Relaxed surfaces of Ba5Ga5Pb (P-6m2)

Miller indices refer to the conventional cell with roughly a = 6.0 Å, c = 11.1 Å. A slab's termination, or an adsorbate's site, needn't be the most stable one. Unless it was free, the lattice is the bulk crystal's, which may come from another functional.

A (0001) slab (10 Ba, 10 Ga and 2 Pb atoms), relaxed in r2SCAN with the first 12 atoms held:
22
Lattice="6.0099 0 0 0 10.4095 0 0 0 26.831" pbc="T T F"
Ga 1.631 0.942 11.145
Ga 4.379 0.942 11.145
Ga 3.005 3.321 11.145
Ga 1.374 6.146 11.145
Ga 4.636 6.146 11.145
Ga 0 8.526 11.145
Ga 0 0 13.031
Ba 0 3.47 13
Ga 3.005 5.205 13.031
Ba 3.005 8.675 13
Ba 3.005 1.735 14.39
Ba 0 6.94 14.39
Ba 0 6.922 8.203
Ba 0 3.207 9.112
Ga 3.005 5.286 9.222
Ba 3.005 8.973 9.193
Ga 0 10.328 9.293
Pb 3.005 8.824 16.451
Ba 0 10.191 16.678
Pb 0 3.29 16.798
Ba 3.005 5.422 16.866
Ba 3.005 1.609 18.455

A (0001) slab with CO added as an adsorbate (10 Ba, 1 C, 10 Ga, 1 O and 2 Pb atoms), relaxed in r2SCAN with the first 11 atoms held:
24
Lattice="6.0099 0 0 0 10.4095 0 0 0 26.831" pbc="T T F"
Ba 3.005 1.609 7.126
Ba 3.005 5.422 8.715
Pb 0 3.29 8.783
Ba 0 10.191 8.903
Pb 3.005 8.824 9.13
Ba 3.005 1.735 11.191
Ba 0 6.94 11.191
Ga 0 0 12.55
Ba 0 3.47 12.581
Ga 3.005 5.205 12.55
Ba 3.005 8.675 12.581
Ga 1.723 1.027 14.32
Ga 4.274 1.021 14.297
Ga 6.008 8.327 14.368
Ga 3.013 3.396 14.468
Ga 1.425 6.099 14.488
Ga 4.585 6.083 14.475
Ga 5.985 0.049 15.837
Ba 0.006 3.218 16.335
Ga 3.001 5.207 16.432
Ba 3.096 9.017 16.586
C 5.845 9.225 17.497
Ba 6.001 6.551 17.633
O 0.904 8.932 18.141

A (0001) slab with CO added as an adsorbate (10 Ba, 1 C, 10 Ga, 1 O and 2 Pb atoms), relaxed in r2SCAN with the first 17 atoms held:
24
Lattice="6.0099 0 0 0 10.4095 0 0 0 26.831" pbc="T T F"
Ba 0 6.922 6.953
Ba 0 3.207 7.862
Ba 3.005 8.973 7.943
Ga 3.005 5.286 7.972
Ga 0 10.328 8.043
Ga 1.631 0.942 9.895
Ga 4.379 0.942 9.895
Ga 3.005 3.321 9.895
Ga 1.374 6.146 9.895
Ga 4.636 6.146 9.895
Ga 0 8.526 9.895
Ga 0 0 11.781
Ba 0 3.47 11.75
Ga 3.005 5.205 11.781
Ba 3.005 8.675 11.75
Ba 3.005 1.735 13.14
Ba 0 6.94 13.14
Pb 2.985 8.811 15.163
Ba 5.992 10.193 15.508
Pb 0.016 3.35 15.558
Ba 3.038 5.43 15.604
Ba 3.116 1.586 17.331
C 5.887 1.682 17.862
O 0.785 1.705 18.646

A (0001) slab with CO added as an adsorbate (10 Ba, 1 C, 10 Ga, 1 O and 2 Pb atoms), relaxed in r2SCAN with the first 17 atoms held:
24
Lattice="6.0099 0 0 0 10.4095 0 0 0 26.831" pbc="T T F"
Ba 0 6.922 6.953
Ba 0 3.207 7.862
Ba 3.005 8.973 7.943
Ga 3.005 5.286 7.972
Ga 0 10.328 8.043
Ga 1.631 0.942 9.895
Ga 4.379 0.942 9.895
Ga 3.005 3.321 9.895
Ga 1.374 6.146 9.895
Ga 4.636 6.146 9.895
Ga 0 8.526 9.895
Ga 0 0 11.781
Ba 0 3.47 11.75
Ga 3.005 5.205 11.781
Ba 3.005 8.675 11.75
Ba 3.005 1.735 13.14
Ba 0 6.94 13.14
Pb 3.005 8.811 15.151
Pb 0 3.338 15.415
Ba 3.005 5.379 15.58
Ba 0 10.266 15.566
Ba 3.005 1.421 17.419
C 0 1.397 17.92
O 0 1.911 18.991

A (0001) slab (10 Ba, 10 Ga and 2 Pb atoms), relaxed in r2SCAN with the first 11 atoms held:
22
Lattice="6.0099 0 0 0 10.4095 0 0 0 26.831" pbc="T T F"
Ba 3.005 1.609 7.126
Ba 3.005 5.422 8.715
Pb 0 3.29 8.783
Ba 0 10.191 8.903
Pb 3.005 8.824 9.13
Ba 3.005 1.735 11.191
Ba 0 6.94 11.191
Ga 0 0 12.55
Ba 0 3.47 12.581
Ga 3.005 5.205 12.55
Ba 3.005 8.675 12.581
Ga 0 8.397 14.285
Ga 1.681 1.015 14.377
Ga 4.327 1.016 14.377
Ga 1.388 6.098 14.421
Ga 4.621 6.099 14.422
Ga 3.004 3.382 14.497
Ga 6.008 10.303 16.041
Ba 3.004 8.976 16.319
Ba 6.007 3.198 16.441
Ga 3.004 5.331 16.394
Ba 0.001 6.939 17.312
